Relaxed structures from a DFT study of a free-standing (101) film of 8 cation layers cut from monoclinic (P21/c) HfO2; with 2 H2O taken up on each face per 41 Å² cell

They can include metastable forms, forms that only their symmetry keeps from distorting, and reference structures, such as a clean host or a free molecule. Many lattices were held, and may come from another functional. Learned potentials proposed many of the starting structures, and made any amorphous part.

A film (8 H, 16 Hf and 36 O atoms), relaxed in r2SCAN+rVV10:
60
Lattice="5.1829 0 0 0 7.8778 0 0 0 30.1" pbc="T T F"
H 0.039 3.235 6.976
H 3.746 0.656 7.227
O 0.44 3.895 7.548
O 4.513 1.077 7.627
H 1.471 2.229 8.213
H 3.781 2.538 8.606
O 1.637 1.519 8.859
O 3.93 6.451 8.976
Hf 0.117 0.099 9.216
Hf 5.062 4.753 9.241
O 3.626 3.167 9.345
O 1.286 6.295 9.414
O 3.9 0.604 10.611
O 1.025 3.677 10.567
Hf 2.382 2.223 10.782
Hf 2.785 6.63 10.823
O 1.268 0.447 11.085
O 4.131 5.136 11.141
O 1.606 5.674 12.248
O 3.844 2.616 12.271
Hf 0.206 4.237 12.485
Hf 4.962 0.818 12.593
O 1.323 2.441 12.765
O 3.51 7.294 12.775
O 0.912 7.671 13.942
O 3.915 4.669 13.962
Hf 2.371 6.275 14.14
Hf 2.799 2.866 14.248
O 4.275 1.486 14.484
O 1.258 4.464 14.459
O 1.684 1.812 15.612
O 3.849 6.712 15.638
Hf 0.209 0.431 15.848
Hf 4.962 4.901 15.956
O 1.325 6.506 16.134
O 3.504 3.504 16.154
O 3.914 0.856 17.33
O 0.919 3.881 17.321
Hf 2.372 2.481 17.504
Hf 2.798 6.938 17.611
O 1.253 0.682 17.826
O 4.199 5.502 17.848
O 3.86 2.851 19.012
O 1.54 6.041 18.956
Hf 4.975 1.075 19.315
Hf 0.194 4.546 19.272
O 1.31 2.694 19.484
O 3.619 7.498 19.529
O 3.879 4.881 20.681
O 1.037 0.131 20.751
Hf 2.709 3.199 20.88
Hf 2.473 6.424 20.856
O 1.341 4.726 21.12
O 4.232 1.781 21.238
H 1.193 0.76 21.489
H 4.067 1.072 21.885
O 1.921 2.217 22.466
O 3.037 7.28 22.547
H 1.152 2.635 22.865
H 2.635 0.058 23.124

A film (8 H, 16 Hf and 36 O atoms), relaxed in r2SCAN+rVV10:
60
Lattice="5.1829 0 0 0 7.8778 0 0 0 30.3" pbc="T T F"
H 0.931 4.22 6.992
H 5.025 1.964 7.548
O 0.29 3.977 7.66
O 4.528 1.226 7.94
H 2.524 1.254 8.323
H 3.765 2.639 8.821
O 1.901 1.24 9.064
O 3.959 6.499 9.177
Hf 0.149 0.117 9.422
Hf 5.063 4.781 9.441
O 3.555 3.268 9.544
O 1.306 6.263 9.623
O 0.956 3.584 10.729
O 3.949 0.633 10.835
Hf 2.404 2.216 10.97
Hf 2.798 6.667 11.02
O 1.264 0.449 11.296
O 4.188 5.215 11.356
O 1.66 5.629 12.421
O 3.835 2.642 12.461
Hf 0.215 4.237 12.676
Hf 4.967 0.834 12.795
O 1.33 2.436 12.96
O 3.471 7.348 12.983
O 0.878 7.631 14.128
O 3.929 4.678 14.154
Hf 2.377 6.273 14.329
Hf 2.801 2.874 14.44
O 1.261 4.459 14.647
O 4.307 1.522 14.684
O 1.71 1.783 15.795
O 3.847 6.717 15.828
Hf 0.211 0.426 16.039
Hf 4.965 4.902 16.144
O 3.485 3.524 16.348
O 1.328 6.498 16.324
O 3.919 0.857 17.519
O 0.904 3.857 17.503
Hf 2.374 2.475 17.691
Hf 2.8 6.936 17.799
O 1.255 0.674 18.015
O 4.211 5.509 18.037
O 1.551 6.022 19.139
O 3.859 2.848 19.2
Hf 4.975 1.072 19.502
Hf 0.195 4.539 19.458
O 1.312 2.687 19.672
O 3.616 7.498 19.717
O 1.034 0.119 20.935
O 3.881 4.875 20.867
Hf 2.475 6.416 21.042
Hf 2.71 3.193 21.067
O 1.342 4.719 21.307
O 4.235 1.777 21.426
H 1.192 0.747 21.673
H 4.067 1.067 22.071
O 1.92 2.207 22.651
O 3.037 7.275 22.732
H 1.149 2.623 23.047
H 2.636 0.054 23.308

A film (8 H, 16 Hf and 36 O atoms), relaxed in r2SCAN+rVV10:
60
Lattice="5.1829 0 0 0 7.8778 0 0 0 30.4" pbc="T T F"
H 1.021 4.273 7.021
H 4.961 1.744 7.251
O 4.538 1.029 7.739
O 0.514 3.852 7.717
H 1.525 2.227 8.381
H 3.752 2.537 8.742
O 1.649 1.528 9.045
O 3.924 6.434 9.138
Hf 0.101 0.115 9.338
Hf 5.06 4.763 9.416
O 3.637 3.171 9.48
O 1.28 6.299 9.549
O 1.03 3.686 10.728
O 3.896 0.612 10.751
Hf 2.382 2.22 10.94
Hf 2.777 6.638 10.968
O 1.264 0.442 11.233
O 4.137 5.147 11.308
O 3.855 2.619 12.42
O 1.611 5.676 12.399
Hf 0.213 4.238 12.645
Hf 4.966 0.817 12.738
O 1.332 2.438 12.917
O 3.508 7.304 12.922
O 3.92 4.672 14.117
O 0.914 7.671 14.091
Hf 2.376 6.277 14.288
Hf 2.807 2.867 14.401
O 4.284 1.49 14.634
O 1.262 4.465 14.61
O 1.693 1.813 15.764
O 3.854 6.716 15.788
Hf 0.217 0.435 15.996
Hf 4.968 4.903 16.11
O 3.506 3.508 16.307
O 1.33 6.507 16.28
O 3.924 0.863 17.48
O 0.917 3.875 17.476
Hf 2.377 2.486 17.66
Hf 2.805 6.942 17.752
O 1.265 0.683 17.978
O 4.205 5.504 17.999
O 1.547 6.034 19.091
O 3.857 2.859 19.166
Hf 0.188 4.542 19.429
Hf 4.975 1.082 19.458
O 1.308 2.69 19.647
O 3.625 7.493 19.67
O 3.873 4.88 20.846
O 1.048 0.131 20.918
Hf 2.471 6.418 20.982
Hf 2.694 3.187 21.06
O 1.336 4.746 21.26
O 4.245 1.775 21.353
H 1.162 0.764 21.657
H 4.122 1.078 22.02
O 1.951 2.274 22.661
O 3.11 7.325 22.682
H 2.373 1.559 23.149
H 3.616 6.902 23.379
